Relaxed point defects in CdMg2TeSe2 (Imm2)

Each is one defect in a periodic cell, named by the atoms that it adds and removes. Nearby atoms may have rearranged, and its site needn't be the most stable one. Unless it was free, the lattice is the bulk crystal's, which may come from another functional.

Cd in place of one Te atom (Cd9Mg16Se16Te7, charge -1, atomic moments summing to 0.3 μB), relaxed in r2SCAN+rVV10:
48
Lattice="8.709 0 -6.0904 -8.709 0 -6.0904 0 13.0637 0" pbc="T T T"
Mg -0.014 4.148 -11.956
Mg 0.017 8.919 -11.949
Te -1.717 0.015 -10.584
Se 2.136 4.172 -10.51
Se -2.154 4.278 -10.518
Se -2.123 8.769 -10.514
Se 2.173 8.897 -10.507
Cd 2.067 0.008 -10.054
Cd 2.167 6.534 -9.268
Cd -2.18 6.523 -9.065
Mg -2.087 10.826 -8.958
Mg -2.129 2.243 -8.931
Mg 2.2 10.741 -8.653
Mg 2.091 2.338 -8.648
Se -4.321 10.745 -7.667
Se -4.353 2.284 -7.624
Se 4.35 2.259 -7.38
Te 0.033 6.526 -7.386
Te 4.289 6.534 -7.378
Se -0.054 10.802 -7.369
Se -0.115 2.273 -7.321
Te -4.385 6.527 -7.338
Se 4.413 10.792 -7.339
Cd -7.982 0.049 -6.482
Cd -5.131 13.014 -6.403
Cd 4.545 0.007 -5.923
Mg -4.42 4.152 -5.867
Mg -4.391 8.913 -5.87
Cd -0.229 13.052 -5.913
Mg -0.093 4.272 -5.762
Mg 4.383 4.251 -5.802
Mg -0.076 8.804 -5.802
Mg 4.398 8.796 -5.77
Se 2.157 4.324 -4.493
Se 2.152 8.738 -4.496
Te -2.681 13.051 -4.49
Te 2.159 -0.001 -4.358
Se -2.285 4.306 -4.425
Se -2.251 8.778 -4.433
Cd -2.208 6.544 -2.967
Cd 2.159 6.532 -3.009
Mg -2.327 2.248 -2.878
Mg 2.155 2.365 -2.86
Mg 2.158 10.695 -2.861
Mg -2.279 10.812 -2.851
Se -0.09 2.337 -1.594
Se -0.055 10.762 -1.551
Te -0.006 6.539 -1.241

Cd in place of one Te atom (Cd9Mg16Se16Te7, charge -3, atomic moments summing to 0.4 μB), relaxed in r2SCAN+rVV10:
48
Lattice="8.709 0 -6.0904 -8.709 0 -6.0904 0 13.0637 0" pbc="T T T"
Mg -0.003 4.149 -11.975
Mg 0.004 8.961 -11.937
Te -1.742 13.027 -10.555
Se -2.14 4.26 -10.524
Se 2.13 4.272 -10.534
Se -2.14 8.791 -10.497
Se 2.168 8.92 -10.521
Cd 1.356 12.807 -10.121
Cd 2.139 6.586 -9.267
Cd -2.18 6.517 -9.08
Mg 2.329 2.128 -9.009
Mg -2.069 2.194 -8.932
Mg -2.199 10.829 -8.862
Mg 2.125 10.738 -8.656
Se -4.3 2.382 -7.669
Se 0.08 2.206 -7.479
Se -4.357 10.902 -7.531
Se 4.384 2.23 -7.411
Te 0.019 6.504 -7.352
Te 4.289 6.5 -7.363
Te -4.391 6.569 -7.351
Se 4.372 10.799 -7.392
Se -0.104 10.687 -7.315
Cd -7.659 12.992 -6.768
Cd -0.149 13.03 -5.965
Cd 4.535 0.004 -5.858
Mg -4.422 4.18 -5.879
Mg -0.039 4.155 -5.856
Mg -4.411 8.982 -5.925
Mg 4.382 4.194 -5.805
Mg 4.416 8.807 -5.814
Mg -0.091 8.757 -5.708
Cd -5.28 0.939 -5.418
Se -2.239 4.26 -4.491
Se 2.158 4.298 -4.497
Se 2.194 8.732 -4.489
Te -2.532 13.052 -4.507
Se -2.314 8.719 -4.432
Te 2.15 13.039 -4.331
Cd -2.218 6.473 -2.991
Cd 2.149 6.511 -3.016
Mg -2.273 2.221 -2.89
Mg -2.302 10.8 -2.905
Mg 2.181 2.344 -2.831
Mg 2.237 10.678 -2.806
Se -0.082 10.639 -1.661
Se -0.075 2.366 -1.599
Te -0.02 6.551 -1.245

One interstitial Cd atom (Cd17Mg32Se32Te16, charge +2), loosely relaxed in r2SCAN+rVV10:
97
Lattice="8.709 0 -12.1808 8.709 0 12.1808 8.709 -13.0637 0" pbc="T T T"
Se 15.243 -8.764 -10.575
Se 10.883 -4.3 -10.575
Cd 8.709 0 -8.969
Mg 15.134 -10.645 -8.894
Mg 10.991 -2.418 -8.894
Se 13.027 -10.798 -7.489
Se 17.418 -10.822 -7.502
Se 13.099 -2.266 -7.489
Se 8.709 -2.241 -7.502
Te 13.064 -6.532 -7.387
Mg 13.042 -8.835 -5.841
Mg 17.418 -8.767 -5.788
Mg 8.708 -4.296 -5.788
Mg 13.085 -4.229 -5.84
Cd 8.709 0.001 -5.755
Se 10.874 -8.786 -4.467
Se 15.232 -8.791 -4.479
Se 19.604 -8.791 -4.479
Se 6.522 -4.272 -4.479
Se 10.895 -4.272 -4.479
Se 15.253 -4.278 -4.467
Te 6.413 0.001 -4.277
Te 11.005 0.001 -4.277
Cd 10.885 -6.535 -3.051
Cd 15.242 -6.529 -3.051
Mg 10.869 -10.738 -2.824
Mg 15.247 -10.702 -2.793
Mg 19.589 -10.703 -2.792
Mg 6.537 -2.36 -2.793
Mg 10.879 -2.36 -2.793
Mg 15.257 -2.326 -2.824
Se 8.709 -10.791 -1.404
Se 13.049 -10.765 -1.436
Se 17.418 -10.821 -1.418
Se 21.787 -10.765 -1.435
Se 4.34 -2.299 -1.435
Se 13.077 -2.299 -1.436
Se 17.418 -2.273 -1.404
Se 8.708 -2.242 -1.418
Te 8.709 -6.514 -1.309
Te 13.063 -6.532 -1.312
Te 17.418 -6.55 -1.309
Cd 4.605 0 -0.219
Cd 12.813 0 -0.219
Cd 8.709 0 0.026
Mg 17.418 -8.856 0.231
Mg 8.709 -8.815 0.226
Mg 13.072 -8.823 0.246
Mg 21.764 -8.823 0.246
Mg 4.363 -4.24 0.246
Mg 8.708 -4.207 0.231
Mg 13.054 -4.241 0.246
Mg 17.418 -4.249 0.226
Se 10.884 -8.764 1.606
Se 15.246 -8.789 1.613
Se 19.59 -8.789 1.613
Se 6.536 -4.274 1.613
Se 10.881 -4.274 1.612
Se 15.243 -4.299 1.606
Te 2.33 0 1.708
Te 15.088 0 1.708
Te 6.517 0 1.777
Te 10.901 0 1.776
Cd 15.233 -6.55 3.043
Cd 19.603 -6.55 3.043
Cd 6.523 -6.513 3.043
Cd 10.894 -6.513 3.043
Mg 15.259 -10.714 3.285
Mg 19.577 -10.714 3.285
Mg 10.992 -10.645 3.287
Mg 15.134 -2.418 3.287
Mg 6.549 -2.349 3.285
Mg 10.868 -2.349 3.285
Se 13.099 -10.797 4.692
Se 17.418 -10.81 4.673
Se 8.709 -2.253 4.673
Se 13.027 -2.266 4.691
Te 8.709 -6.537 4.778
Te 13.064 -6.532 4.794
Te 17.418 -6.526 4.778
Cd 4.424 0 6.074
Cd 8.709 0 6.091
Cd 12.994 0 6.074
Mg 13.085 -8.835 6.34
Mg 17.418 -8.847 6.322
Mg 8.709 -4.216 6.322
Mg 13.041 -4.229 6.34
Se 15.253 -8.786 7.714
Se 10.874 -4.278 7.714
Te 6.545 0 7.851
Te 10.873 0 7.851
Cd 10.885 -6.529 9.13
Cd 15.242 -6.535 9.13
Mg 15.258 -10.738 9.357
Mg 10.869 -2.326 9.357
Te 13.064 -6.531 10.869
Cd 8.709 0 12.1

One interstitial Mg atom (Cd16Mg33Se32Te16, charge +2), relaxed in r2SCAN+rVV10:
97
Lattice="8.709 0 -12.1808 8.709 0 12.1808 8.709 -13.0637 0" pbc="T T T"
Se 15.247 -8.759 -10.601
Se 10.879 -4.305 -10.6
Mg 15.13 -10.637 -8.924
Mg 10.996 -2.426 -8.923
Mg 8.709 0 -8.917
Se 17.418 -10.902 -7.543
Se 13.025 -10.791 -7.523
Se 13.102 -2.274 -7.524
Se 8.708 -2.161 -7.542
Te 13.064 -6.532 -7.41
Mg 13.045 -8.834 -5.863
Mg 13.082 -4.23 -5.863
Mg 17.418 -8.822 -5.84
Mg 8.708 -4.241 -5.84
Cd 17.418 -13.06 -5.701
Se 10.873 -8.782 -4.5
Se 15.239 -8.807 -4.509
Se 19.598 -8.807 -4.509
Se 6.529 -4.257 -4.508
Se 10.888 -4.257 -4.509
Se 15.254 -4.282 -4.499
Te 6.402 -0.001 -4.277
Te 11.017 0 -4.277
Cd 10.88 -6.526 -3.09
Cd 15.248 -6.538 -3.09
Mg 10.875 -10.737 -2.854
Mg 15.252 -2.327 -2.855
Mg 15.234 -10.704 -2.8
Mg 19.602 -10.703 -2.801
Mg 6.525 -2.361 -2.8
Mg 10.892 -2.36 -2.801
Se 8.709 -10.793 -1.441
Se 13.04 -10.777 -1.442
Se 17.418 -10.82 -1.446
Se 21.796 -10.777 -1.442
Te 13.064 -6.532 -1.352
Se 4.331 -2.287 -1.441
Se 13.087 -2.286 -1.442
Se 17.418 -2.27 -1.441
Se 8.709 -2.244 -1.446
Te 17.419 -6.555 -1.338
Te 8.71 -6.509 -1.339
Cd 4.542 0 -0.172
Cd 12.877 0 -0.172
Cd 8.71 0 -0.014
Mg 17.418 -8.857 0.207
Mg 8.709 -8.82 0.191
Mg 13.066 -8.818 0.213
Mg 21.77 -8.818 0.213
Mg 4.356 -4.246 0.214
Mg 8.709 -4.207 0.207
Mg 13.061 -4.246 0.213
Mg 17.418 -4.244 0.191
Se 10.88 -8.759 1.58
Se 15.241 -8.786 1.58
Se 19.595 -8.786 1.581
Se 6.532 -4.278 1.581
Se 10.886 -4.278 1.581
Se 15.247 -4.305 1.58
Te 2.256 0 1.717
Te 15.162 0 1.717
Te 6.532 0 1.751
Te 10.886 0 1.751
Cd 15.235 -6.556 3.02
Cd 19.602 -6.556 3.021
Cd 6.526 -6.508 3.02
Cd 10.894 -6.508 3.02
Mg 15.264 -10.715 3.248
Mg 19.573 -10.715 3.249
Mg 6.554 -2.349 3.248
Mg 10.864 -2.349 3.249
Mg 10.997 -10.638 3.257
Mg 15.13 -2.426 3.257
Se 17.418 -10.797 4.64
Se 8.709 -2.266 4.64
Se 13.102 -10.79 4.657
Se 13.025 -2.274 4.657
Te 8.71 -6.56 4.76
Te 13.064 -6.532 4.771
Te 17.419 -6.503 4.761
Cd 4.401 0 6.023
Cd 8.71 0 6.04
Cd 13.019 -0.001 6.024
Mg 13.082 -8.834 6.317
Mg 17.418 -8.833 6.289
Mg 8.709 -4.23 6.289
Mg 13.045 -4.23 6.318
Se 15.254 -8.782 7.681
Se 10.873 -4.282 7.681
Te 6.55 0 7.808
Te 10.869 0 7.808
Cd 10.88 -6.538 9.091
Cd 15.248 -6.526 9.091
Mg 15.252 -10.737 9.326
Mg 10.875 -2.327 9.326
Te 13.064 -6.531 10.83
Cd 8.71 0 12.076
